Relaxed structures from a DFT study of interstitial O in amorphous InGaZnO4 of low density (4.75 g/cm³)

They can include metastable forms and reference structures, such as a clean host or a free molecule. Learned potentials proposed many of the starting structures, and made any amorphous part.

A periodic cell (Ga24In24O97Zn24), relaxed in r2SCAN:
169
Lattice="13.9776 0 0 0 13.9776 0 0 0 13.9776" pbc="T T T"
In 5.9 4.077 0.045
Zn 8.588 12.66 0.015
O 2.161 1.37 0.182
In 0.591 4.37 0.211
O 13.245 10.237 0.197
O 13.261 0.327 0.323
Zn 4.006 0.599 0.328
O 12.824 3.022 0.306
O 10.523 12.677 0.276
O 2.364 5.705 0.497
O 10.173 9.677 0.651
O 10.754 5.239 0.762
Ga 10.618 7.86 0.773
O 8.795 7.4 0.899
Ga 8.941 5.569 0.989
In 11.605 11.052 1.155
O 7.542 11.518 1.15
In 5.251 7.468 1.368
O 6.283 9.201 1.499
In 8.332 9.477 1.492
Ga 12.917 1.642 1.612
Zn 10.883 3.516 1.577
In 0.819 12.078 1.647
Ga 2.027 6.994 1.74
O 3.358 8.3 1.668
O 0.299 7.646 1.783
O 4.223 11.408 1.902
Ga 5.991 10.996 2.045
O 4.641 0.723 2.051
O 5.76 3.646 2.08
Zn 1.92 1.315 2.221
O 0.265 4.732 2.212
O 1.36 10.207 2.288
O 12.854 12.441 2.263
O 11.334 7.388 2.405
O 2.86 2.993 2.55
Ga 3.143 9.984 2.506
O 2.049 13.432 2.484
O 8.638 4.845 2.674
O 11.561 2.22 2.768
O 0.203 1.817 2.864
Ga 4.625 2.404 2.86
In 13.02 6.287 2.985
Zn 3.841 13.14 3.021
O 5.534 6.417 3.134
O 12.004 10.048 3.078
Ga 1.717 4.208 3.314
Zn 6.788 4.76 3.292
O 2.336 6.083 3.331
Zn 0.003 9.281 3.391
O 8.977 9.641 3.472
O 6.227 10.899 3.894
Ga 12.572 11.649 3.903
In 10.835 8.606 4.073
O 12.011 4.86 4.193
Ga 3.99 6.025 4.155
In 9.932 5.075 4.309
O 3.53 9.836 4.266
In 13.016 2.587 4.472
O 13.23 7.773 4.539
O 5.099 2.151 4.584
Ga 7.708 10.174 4.682
O 0.023 10.913 4.713
O 11.177 12.475 4.694
O 0.746 3.835 4.832
O 9.697 7.013 4.869
O 4.154 13.045 4.881
O 3.538 4.448 4.958
O 6.602 5.158 5.227
Zn 6.269 7.14 5.17
In 4.67 11.148 5.4
O 9.131 3.74 5.643
O 4.391 7.098 5.553
Zn 3.214 8.525 5.62
Zn 4.929 0.589 5.704
Zn 5.167 3.701 5.672
O 7.261 8.672 5.709
O 8.267 11.595 5.732
Zn 11.733 13.897 5.689
O 13.24 0.963 5.835
Zn 10.151 11.388 5.861
Zn 1.992 4.582 6.098
Zn 12.626 4.947 6.124
O 10.462 9.462 6.056
O 6.816 0.484 6.215
O 11.944 3.201 6.389
O 1.556 8.691 6.541
Zn 0.379 10.545 6.465
In 13.751 7.596 6.62
In 9.02 7.956 6.587
Zn 10.069 2.537 6.76
Ga 7.331 12.79 6.756
In 7.667 4.457 6.942
O 0.368 5.555 6.981
O 11.788 6.559 6.973
O 4.011 9.764 7.059
O 5.829 11.786 7.09
O 10.663 0.71 7.173
O 5.877 3.492 7.517
O 13.112 9.347 7.559
O 4.496 1.259 7.675
O 8.438 6.205 7.677
O 10.689 11.834 7.684
In 12.624 1.699 7.798
O 2.634 4.391 7.919
O 1.447 11.122 7.925
In 6.799 1.445 8.071
Ga 2.469 9.518 8.09
Zn 3.994 3.14 8.23
In 11.172 9.831 8.197
O 8.494 2.837 8.252
Ga 9.924 13.377 8.345
O 8.108 13.5 8.293
O 11.569 6.058 8.35
Zn 4.857 10.993 8.402
Ga 0.929 4.561 8.528
O 9.772 8.3 8.595
O 0.216 2.842 8.724
Ga 9.799 6.469 8.897
O 13.418 0.143 9.021
O 11.234 2.818 9.175
Ga 4.141 0.723 9.421
O 1.5 8.643 9.394
Zn 13.953 9.867 9.412
O 2.66 13.627 9.382
Ga 2.137 11.899 9.483
O 3.527 10.687 9.621
In 1.134 1.172 9.695
Ga 9.517 3.279 9.748
In 12.165 4.51 9.899
O 0.063 5.395 9.908
O 12.202 10.538 9.864
O 5.913 0.823 9.956
O 3.14 2.227 9.983
O 10.538 13.486 10.044
O 9.904 5.096 10.088
In 12.477 12.601 10.127
O 0.661 11.592 10.499
Zn 2.024 8.128 11.119
O 8.901 2.426 11.252
Zn 9.632 0.493 11.417
Zn 0.99 5.527 11.575
O 2.738 6.466 11.624
O 1.17 1.01 11.714
O 11.831 4.172 11.916
In 6.406 0.782 11.988
O 11.386 0.993 12.226
In 2.881 2.35 12.184
O 12.677 12.436 12.19
O 0.91 9.044 12.348
O 1.434 3.835 12.409
O 4.394 0.72 12.487
In 0.267 11.041 12.487
O 8.136 13.706 12.456
O 4.213 3.89 12.809
Ga 11.598 2.665 12.903
Ga 8.547 3.044 13.015
Ga 3.527 5.607 13.038
Zn 11.839 5.681 13.115
O 13.814 6.066 13.128
O 6.866 2.347 13.243
Ga 0.937 0.241 13.326
O 11.645 7.597 13.297
Ga 11.827 13.569 13.315
O 1.344 12.445 13.621
O 7.94 4.7 13.69
O 5.175 6.144 13.819
In 13.635 8.156 13.752
O 10.043 2.64 13.958

A periodic cell (Ga24In24O97Zn24), relaxed in HSE06:
169
Lattice="13.9776 0 0 0 13.9776 0 0 0 13.9776" pbc="T T T"
O 10.03 2.639 0.001
In 5.89 4.08 0.04
Zn 8.595 12.648 0.015
O 13.196 10.191 0.146
O 2.182 1.325 0.177
In 0.565 4.415 0.192
O 13.262 0.35 0.326
Zn 4.016 0.553 0.328
O 12.815 3.046 0.275
O 10.537 12.649 0.269
O 2.339 5.734 0.459
O 10.159 9.669 0.665
O 10.747 5.238 0.76
Ga 10.613 7.856 0.771
O 8.794 7.394 0.911
Ga 8.946 5.568 1.014
In 11.614 11.024 1.147
O 7.519 11.502 1.133
In 5.23 7.464 1.352
O 6.268 9.188 1.462
In 8.31 9.47 1.462
Ga 12.934 1.688 1.586
Zn 10.858 3.512 1.596
Ga 2.013 6.994 1.728
O 0.286 7.625 1.733
O 3.353 8.295 1.703
In 0.841 12.097 1.698
O 4.209 11.396 1.904
Ga 5.973 10.976 2.03
O 4.647 0.713 2.053
O 5.784 3.627 2.064
Zn 1.949 1.317 2.211
O 0.258 4.758 2.191
O 12.863 12.404 2.246
O 1.345 10.212 2.304
O 11.333 7.411 2.409
Ga 3.127 9.983 2.525
O 2.054 13.441 2.537
O 2.884 2.998 2.551
O 8.683 4.832 2.706
O 0.235 1.871 2.816
O 11.598 2.228 2.773
Ga 4.644 2.398 2.855
In 13.019 6.313 2.985
Zn 3.856 13.138 3.043
O 5.54 6.393 3.093
O 11.978 10.054 3.094
Ga 1.704 4.199 3.277
Zn 6.809 4.752 3.276
O 2.352 6.057 3.295
Zn 13.967 9.308 3.435
O 8.922 9.638 3.445
O 6.188 10.874 3.881
Ga 12.541 11.665 3.902
In 10.759 8.634 4.035
Ga 4.001 6.018 4.116
O 11.999 4.909 4.194
O 3.486 9.883 4.293
In 9.937 5.101 4.367
In 13.067 2.541 4.462
O 13.319 7.752 4.537
O 5.117 2.154 4.577
O 11.126 12.488 4.647
Ga 7.676 10.183 4.672
O 13.959 10.944 4.736
O 0.765 3.826 4.811
O 9.681 7.04 4.878
O 4.164 13.044 4.906
O 3.571 4.466 4.959
O 6.646 5.157 5.221
Zn 6.274 7.13 5.174
In 4.665 11.154 5.419
O 4.391 7.12 5.489
Zn 3.212 8.537 5.624
Zn 4.927 0.604 5.715
Zn 5.193 3.708 5.661
O 7.254 8.681 5.703
O 8.236 11.615 5.699
Zn 11.599 13.939 5.651
O 13.218 0.87 5.752
O 9.236 3.826 5.797
Zn 10.119 11.398 5.836
O 10.445 9.475 6.027
Zn 2.02 4.585 6.079
Zn 12.676 4.94 6.087
O 6.801 0.48 6.251
O 12.079 3.163 6.364
Zn 0.387 10.544 6.475
In 13.761 7.59 6.618
In 9.005 7.99 6.585
O 1.557 8.69 6.56
Ga 7.325 12.787 6.773
Zn 10.202 2.676 6.977
In 7.664 4.482 6.977
O 0.395 5.553 6.969
O 11.813 6.527 7
O 4.01 9.75 7.075
O 5.84 11.757 7.102
O 10.702 0.737 7.214
O 5.873 3.513 7.51
O 13.103 9.332 7.548
O 4.503 1.272 7.704
In 12.728 1.614 7.718
O 8.402 6.257 7.691
O 10.66 11.837 7.656
O 2.63 4.371 7.914
O 1.448 11.108 7.958
In 6.794 1.457 8.082
Ga 2.471 9.505 8.104
In 11.177 9.858 8.172
O 8.418 2.878 8.327
Zn 4.005 3.151 8.262
O 8.129 13.506 8.285
O 11.548 6.114 8.36
Zn 4.898 10.926 8.423
Ga 9.941 13.384 8.35
Ga 0.917 4.498 8.489
O 0.282 2.746 8.648
O 9.764 8.349 8.576
Ga 9.769 6.524 8.897
O 13.438 0.117 9.037
O 11.14 2.923 9.029
Ga 4.152 0.719 9.439
O 1.505 8.638 9.407
Zn 13.964 9.881 9.399
O 2.683 13.605 9.407
Ga 2.162 11.875 9.516
O 3.549 10.667 9.64
In 1.159 1.136 9.713
Ga 9.463 3.341 9.787
O 12.209 10.566 9.827
In 12.092 4.548 9.869
O 0.036 5.282 9.882
O 5.926 0.816 9.964
O 3.151 2.207 10.015
O 10.55 13.477 10.05
O 9.86 5.161 10.097
In 12.482 12.602 10.153
O 0.69 11.567 10.535
Zn 2.045 8.134 11.135
O 8.937 2.45 11.287
Zn 9.63 0.484 11.423
Zn 0.989 5.477 11.534
O 2.727 6.437 11.594
O 1.176 0.999 11.726
O 11.764 4.153 11.873
In 6.406 0.776 11.992
In 2.885 2.332 12.205
O 12.719 12.458 12.2
O 11.368 0.985 12.257
O 1.454 3.823 12.44
O 0.94 9.038 12.38
O 4.41 0.702 12.491
In 0.283 11.028 12.514
O 8.124 13.704 12.459
O 4.212 3.879 12.814
Ga 11.569 2.668 12.903
Ga 8.537 3.049 13.04
Ga 3.511 5.592 13.017
Zn 11.802 5.666 13.088
O 13.78 6.051 13.062
O 6.854 2.36 13.216
Ga 0.933 0.223 13.332
O 11.627 7.584 13.292
Ga 11.839 13.563 13.331
O 7.93 4.694 13.73
In 13.62 8.131 13.718
O 1.326 12.433 13.666
O 5.152 6.141 13.812

A periodic cell (Ga24In24O97Zn24, charge -1, net moment 1 μB), relaxed in r2SCAN:
169
Lattice="13.9776 0 0 0 13.9776 0 0 0 13.9776" pbc="T T T"
Zn 8.596 12.665 0.018
O 10.01 2.675 0.089
In 5.925 4.072 0.071
O 2.172 1.397 0.182
In 0.601 4.333 0.223
O 13.252 10.266 0.174
O 13.287 0.321 0.318
Zn 4.028 0.649 0.324
O 10.54 12.691 0.269
O 12.814 3.013 0.398
O 2.395 5.705 0.478
O 10.17 9.709 0.585
O 10.778 5.269 0.747
Ga 10.618 7.885 0.674
O 8.811 7.404 0.854
Ga 8.965 5.56 0.976
In 11.609 11.07 1.141
O 7.578 11.533 1.188
In 5.278 7.479 1.402
O 6.306 9.216 1.469
In 8.358 9.469 1.48
O 3.378 8.319 1.617
In 0.831 12.117 1.613
Ga 12.901 1.56 1.676
Zn 11.04 3.609 1.734
Ga 2.046 6.999 1.711
O 0.332 7.678 1.742
O 4.273 11.422 1.923
O 4.659 0.741 2.05
O 5.748 3.666 2.108
Ga 6.037 10.99 2.08
Zn 1.89 1.364 2.232
O 0.349 4.806 2.191
O 1.393 10.247 2.221
O 11.416 7.502 2.282
O 12.877 12.479 2.26
Ga 3.166 9.994 2.465
O 2.055 13.474 2.464
O 2.872 3.02 2.555
O 8.595 4.884 2.661
O 11.514 2.053 2.788
O 0.194 1.89 2.897
Ga 4.625 2.414 2.871
In 12.981 6.267 2.907
O 12.022 10.098 3.043
Zn 3.845 13.158 3.001
O 5.553 6.446 3.169
Ga 1.771 4.271 3.323
Zn 6.781 4.792 3.313
O 2.4 6.141 3.32
Zn 0.027 9.274 3.271
O 9.015 9.626 3.45
O 11.825 4.64 3.648
O 6.275 10.801 3.925
Ga 12.626 11.66 3.892
In 10.885 8.614 4.006
Ga 4.021 6.056 4.199
O 3.53 9.821 4.23
In 9.895 4.98 4.314
O 13.257 7.781 4.399
In 12.93 2.806 4.45
O 5.046 2.159 4.61
O 9.765 6.97 4.724
Ga 7.785 10.111 4.725
O 0.076 10.887 4.669
O 0.708 3.963 4.782
O 11.277 12.487 4.758
O 4.178 13.02 4.859
O 3.485 4.495 4.993
O 6.566 5.154 5.264
Zn 6.317 7.149 5.261
In 4.691 11.117 5.365
Zn 11.82 0.017 5.605
O 9.004 3.618 5.557
O 4.429 7.135 5.593
Zn 3.19 8.521 5.583
Zn 4.919 0.574 5.7
Zn 5.121 3.72 5.683
O 8.327 11.6 5.696
O 7.427 8.598 5.756
O 13.202 1.186 5.854
Zn 10.214 11.39 5.888
O 10.511 9.46 6.007
Zn 1.874 4.6 6.112
O 6.804 0.449 6.208
O 11.776 3.321 6.401
Zn 0.354 10.487 6.432
O 11.615 6.813 6.505
In 13.677 7.566 6.481
O 1.532 8.636 6.509
In 9.248 7.815 6.565
Zn 9.941 2.445 6.712
Ga 7.355 12.757 6.728
In 7.651 4.407 6.962
Zn 12.157 5.049 6.981
O 3.989 9.765 7.032
O 10.654 0.668 7.139
O 0.216 5.569 7.09
O 5.871 11.719 7.05
O 5.84 3.479 7.531
O 13.123 9.304 7.543
O 8.652 6.067 7.556
O 4.478 1.234 7.664
O 10.678 11.77 7.74
In 12.505 1.765 7.826
O 2.575 4.35 7.889
O 1.433 11.103 7.886
Ga 2.448 9.498 8.039
In 6.78 1.403 8.069
O 8.477 2.75 8.229
Zn 3.974 3.134 8.214
In 11.184 9.755 8.219
Ga 9.926 13.344 8.342
O 8.108 13.461 8.279
Zn 4.852 11.001 8.369
Ga 0.932 4.655 8.589
O 9.892 8.146 8.607
O 11.603 5.686 8.746
O 0.058 2.956 8.865
O 13.384 0.186 8.993
Ga 9.867 6.285 8.985
O 11.158 2.755 9.297
O 2.606 13.653 9.348
Ga 4.107 0.722 9.414
O 1.543 8.656 9.395
Zn 13.964 9.832 9.397
Ga 2.124 11.908 9.434
O 3.539 10.742 9.606
In 1.086 1.205 9.693
Ga 9.429 3.291 9.796
O 12.226 10.51 9.864
O 5.881 0.808 9.953
O 3.107 2.241 9.955
O 0.184 5.421 10.041
O 10.549 13.479 10.039
In 12.396 4.262 10.051
In 12.481 12.584 10.087
O 9.289 5.058 10.19
O 0.655 11.606 10.463
Zn 2.07 8.163 11.123
O 8.814 2.345 11.283
Zn 9.642 0.495 11.411
O 1.182 1.029 11.706
Zn 1.092 5.596 11.678
O 2.83 6.53 11.661
In 6.439 0.815 11.976
O 11.745 4.151 11.979
In 2.898 2.376 12.177
O 12.688 12.466 12.157
O 11.365 1.028 12.272
O 0.914 9.063 12.325
O 1.419 3.821 12.41
O 8.133 13.673 12.445
O 4.409 0.765 12.479
In 0.27 11.063 12.458
O 4.241 3.913 12.805
Ga 11.543 2.676 13.033
Ga 8.55 3.027 13.049
Ga 3.603 5.644 13.065
Zn 11.843 5.709 13.1
O 13.822 6.06 13.174
O 11.66 7.633 13.204
Ga 0.956 0.266 13.32
O 6.868 2.314 13.318
Ga 11.841 13.581 13.303
O 1.365 12.464 13.587
O 7.942 4.696 13.688
In 13.638 8.174 13.734
O 5.235 6.151 13.857

A periodic cell (Ga24In24O97Zn24, charge -1, net moment 1 μB), relaxed in HSE06:
169
Lattice="13.9776 0 0 0 13.9776 0 0 0 13.9776" pbc="T T T"
Zn 8.598 12.651 0.009
O 9.993 2.696 0.065
In 5.915 4.066 0.054
O 13.216 10.231 0.134
O 2.171 1.364 0.19
In 0.574 4.375 0.21
O 13.272 0.341 0.331
Zn 4.005 0.603 0.332
O 10.546 12.652 0.263
O 12.803 3.034 0.362
O 2.374 5.731 0.456
O 10.168 9.679 0.624
O 10.755 5.282 0.733
Ga 10.619 7.854 0.706
O 8.804 7.398 0.861
Ga 8.943 5.557 0.962
In 11.616 11.033 1.137
O 7.549 11.51 1.158
In 5.254 7.473 1.39
O 6.286 9.2 1.448
In 8.33 9.46 1.441
Ga 12.899 1.616 1.655
Zn 10.978 3.605 1.709
Ga 2.031 6.997 1.714
O 0.317 7.662 1.716
O 3.37 8.313 1.663
In 0.846 12.125 1.657
O 4.256 11.413 1.922
O 4.666 0.726 2.049
O 5.761 3.642 2.081
Ga 6.016 10.973 2.065
Zn 1.883 1.362 2.246
O 0.338 4.813 2.18
O 1.379 10.245 2.232
O 12.878 12.421 2.249
O 11.399 7.476 2.327
Ga 3.15 9.996 2.488
O 2.051 13.476 2.509
O 2.883 3.007 2.571
O 8.616 4.863 2.649
O 11.516 2.088 2.774
O 0.187 1.926 2.877
Ga 4.639 2.401 2.862
In 12.992 6.27 2.941
Zn 3.851 13.159 3.021
O 5.549 6.418 3.13
O 11.995 10.07 3.062
Ga 1.757 4.256 3.299
Zn 6.79 4.777 3.29
O 2.41 6.106 3.296
Zn 0.019 9.268 3.302
O 8.945 9.627 3.42
O 11.831 4.666 3.698
O 6.236 10.799 3.912
Ga 12.602 11.637 3.893
In 10.777 8.629 3.975
Ga 4.028 6.043 4.173
In 9.895 5.014 4.31
O 3.493 9.877 4.26
O 13.381 7.729 4.416
In 12.937 2.813 4.45
O 5.075 2.165 4.596
O 9.717 6.983 4.743
Ga 7.746 10.128 4.713
O 0.052 10.89 4.684
O 11.267 12.482 4.749
O 0.726 3.947 4.776
O 4.179 13.033 4.882
O 3.519 4.502 5.005
O 6.593 5.156 5.249
Zn 6.32 7.142 5.256
In 4.686 11.14 5.384
O 4.432 7.15 5.539
Zn 11.775 0.028 5.597
O 9.05 3.669 5.593
Zn 3.214 8.544 5.595
Zn 4.923 0.596 5.707
Zn 5.151 3.723 5.676
O 8.299 11.624 5.66
O 13.186 1.175 5.824
O 7.402 8.621 5.755
Zn 10.182 11.391 5.87
O 10.484 9.459 5.977
Zn 1.905 4.588 6.101
O 6.8 0.459 6.237
O 11.817 3.313 6.412
Zn 0.384 10.5 6.442
O 11.673 6.835 6.512
In 13.738 7.57 6.49
O 1.564 8.65 6.539
In 9.207 7.848 6.566
Ga 7.353 12.765 6.735
Zn 9.977 2.482 6.755
In 7.664 4.428 6.961
Zn 12.216 5.042 6.976
O 0.248 5.57 7.092
O 4.009 9.766 7.057
O 5.879 11.718 7.055
O 10.668 0.671 7.156
O 5.864 3.497 7.531
O 13.133 9.302 7.532
O 8.619 6.107 7.568
O 4.488 1.261 7.687
O 10.632 11.749 7.723
In 12.541 1.746 7.809
O 2.586 4.342 7.891
O 1.452 11.104 7.918
In 6.783 1.417 8.081
Ga 2.47 9.503 8.062
O 8.472 2.764 8.234
Zn 4.001 3.158 8.248
In 11.2 9.766 8.198
Ga 9.933 13.335 8.345
O 8.12 13.464 8.275
Zn 4.901 10.961 8.393
Ga 0.938 4.614 8.576
O 9.904 8.168 8.581
O 11.604 5.714 8.72
O 0.09 2.912 8.832
O 13.391 0.179 9.011
Ga 9.869 6.305 8.967
O 11.162 2.78 9.258
Ga 4.11 0.733 9.423
O 1.567 8.671 9.416
Zn 0.008 9.857 9.382
O 2.616 13.655 9.364
Ga 2.151 11.905 9.468
O 3.576 10.757 9.634
In 1.093 1.192 9.71
Ga 9.435 3.306 9.787
O 12.242 10.544 9.825
O 5.886 0.809 9.958
O 3.112 2.236 9.986
In 12.36 4.291 10.027
O 0.178 5.36 10.027
O 10.556 13.464 10.04
In 12.49 12.595 10.113
O 9.301 5.074 10.17
O 0.685 11.596 10.497
Zn 2.101 8.184 11.146
O 8.848 2.358 11.273
Zn 9.632 0.485 11.408
O 2.827 6.517 11.646
O 1.18 1.026 11.719
Zn 1.098 5.566 11.653
In 6.419 0.793 11.982
O 11.729 4.145 11.952
In 2.894 2.361 12.197
O 12.72 12.484 12.169
O 11.34 1.011 12.303
O 1.44 3.817 12.445
O 0.943 9.066 12.359
O 8.111 13.666 12.44
O 4.408 0.747 12.49
In 0.285 11.058 12.482
O 4.234 3.904 12.809
Ga 11.527 2.676 13.011
Ga 8.537 3.04 13.02
Ga 3.59 5.633 13.055
Zn 11.821 5.705 13.078
O 13.805 6.059 13.128
O 11.654 7.627 13.231
Ga 0.937 0.259 13.33
O 6.858 2.329 13.265
Ga 11.844 13.569 13.322
O 1.341 12.462 13.628
O 7.92 4.697 13.678
In 13.635 8.159 13.716
O 5.215 6.147 13.853

A periodic cell (Ga24In24O97Zn24, charge -1, net moment 1 μB), relaxed in HSE06:
169
Lattice="13.9776 0 0 0 13.9776 0 0 0 13.9776" pbc="T T T"
In 5.836 4.045 0.064
O 10.514 12.654 0.125
O 13.097 0.371 0.192
O 2.035 1.361 0.232
O 12.752 3.059 0.213
In 0.505 4.429 0.173
O 13.277 10.328 0.168
Zn 3.853 0.567 0.391
O 2.336 5.662 0.513
O 10.728 5.377 0.704
O 10.241 9.697 0.708
O 8.831 7.46 0.799
Ga 10.669 7.868 0.816
Ga 8.911 5.642 0.944
In 11.631 11.128 1.124
O 7.49 11.505 1.054
O 6.253 9.181 1.194
In 5.218 7.46 1.33
In 8.307 9.494 1.285
Ga 12.822 1.663 1.516
Zn 10.898 3.63 1.456
In 0.8 12.067 1.632
Ga 2.026 6.96 1.747
O 0.306 7.571 1.702
O 3.34 8.286 1.736
O 4.146 11.369 1.844
Ga 5.91 10.919 1.872
O 4.635 0.664 2.068
O 5.753 3.573 2.091
O 0.222 4.704 2.216
Zn 1.84 1.261 2.272
O 12.849 12.483 2.264
O 1.297 10.22 2.367
O 11.334 7.399 2.481
Ga 3.087 9.983 2.544
O 2.048 13.373 2.54
O 2.878 2.885 2.616
O 11.546 2.38 2.706
O 8.666 5.014 2.681
O 0.077 1.709 2.82
Ga 4.658 2.314 2.915
In 13.072 6.352 3.038
O 5.556 6.371 3.054
O 11.966 10.168 3.14
Zn 3.853 13.112 3.08
Ga 1.735 4.169 3.242
Zn 6.819 4.704 3.236
O 2.386 6 3.309
O 8.876 9.475 3.295
Zn 0.029 9.492 3.673
O 6.038 10.591 3.705
Ga 12.496 11.803 3.947
In 10.755 8.748 4.018
Ga 4.051 5.938 4.128
In 9.971 5.235 4.281
O 3.373 9.923 4.327
In 12.978 2.696 4.355
O 12.053 4.971 4.356
Ga 7.629 10.13 4.447
O 13.415 7.814 4.529
O 5.262 2.072 4.611
O 0.819 3.698 4.754
O 11.214 12.692 4.83
O 13.879 11.082 4.887
O 4.377 13.028 4.904
O 3.615 4.39 4.975
Zn 6.355 7.089 5.078
O 9.983 7.12 5.074
O 8.115 11.748 5.11
O 6.643 5.113 5.166
In 4.714 11.095 5.396
O 4.505 7.054 5.466
O 9.223 3.85 5.588
Zn 3.375 8.495 5.573
O 7.274 8.681 5.586
Zn 5.227 3.631 5.702
Zn 5.1 0.566 5.841
Zn 9.94 11.64 5.761
O 13.205 0.986 5.908
Zn 1.99 4.451 6.047
O 10.375 9.734 6.029
O 11.986 2.989 6.275
Zn 12.345 4.912 6.387
Zn 11.974 13.467 6.407
In 13.935 7.525 6.53
O 6.934 0.341 6.649
Zn 10.022 2.488 6.641
O 1.833 8.224 6.621
In 8.982 8.155 6.585
Ga 7.464 12.578 6.642
Zn 13.88 11.039 6.781
In 7.707 4.54 6.895
O 0.236 5.482 6.892
O 6.02 11.526 7.035
O 4.017 9.773 7.079
O 10.673 0.756 7.312
O 13.232 9.144 7.534
O 9.08 12.261 7.498
O 4.438 1.335 7.638
O 5.915 3.528 7.567
O 8.432 6.33 7.555
O 12.245 11.899 7.571
O 1.538 11.101 7.813
O 2.581 4.425 7.874
Ga 2.375 9.437 7.897
In 12.494 1.802 8.03
O 11.623 5.797 7.958
In 11.339 9.889 8.02
O 8.566 3.078 8.152
In 6.859 1.588 8.324
Zn 3.971 3.2 8.251
O 10.001 8.291 8.416
Zn 4.915 10.963 8.407
Ga 0.874 4.599 8.479
Ga 9.68 13.65 8.52
Ga 9.984 6.434 8.576
O 0.209 2.882 8.694
O 13.39 0.22 9.031
Ga 4.024 0.735 9.34
O 11.236 2.949 9.255
O 2.534 13.668 9.271
O 8.399 0.639 9.37
O 1.653 8.745 9.44
Ga 2.178 11.873 9.412
Zn 13.959 9.688 9.517
In 1.093 1.211 9.691
Ga 9.492 3.431 9.721
In 12.078 4.749 9.841
O 3.735 11.021 9.777
O 0.054 5.477 9.856
O 12.189 10.314 9.862
In 12.501 12.44 9.856
O 5.718 0.869 10.01
O 3.072 2.258 9.964
O 9.904 5.268 9.981
O 10.58 13.203 10.018
O 0.66 11.526 10.384
Zn 9.42 0.521 11.142
O 8.878 2.692 11.25
Zn 2.129 8.202 11.169
Zn 0.981 5.545 11.526
O 2.733 6.491 11.646
O 1.152 1.054 11.713
O 11.808 4.267 11.858
In 6.295 0.785 12.001
O 12.721 12.524 11.994
O 11.173 1.06 12.104
In 2.845 2.344 12.179
O 0.91 9.115 12.316
O 1.455 3.886 12.428
In 0.242 11.122 12.411
O 8.027 13.735 12.413
O 4.314 0.751 12.572
Ga 11.489 2.72 12.776
O 4.184 3.862 12.803
Ga 8.482 3.132 12.983
Ga 3.471 5.558 13.034
Zn 11.83 5.776 13.043
O 13.814 6.12 13.07
Ga 11.727 13.588 13.061
O 6.824 2.379 13.203
Ga 0.821 0.282 13.306
O 11.697 7.685 13.331
O 1.274 12.497 13.619
O 7.849 4.738 13.75
In 13.675 8.225 13.741
O 5.108 6.103 13.829
O 9.997 2.762 13.915
Zn 8.565 12.681 13.895
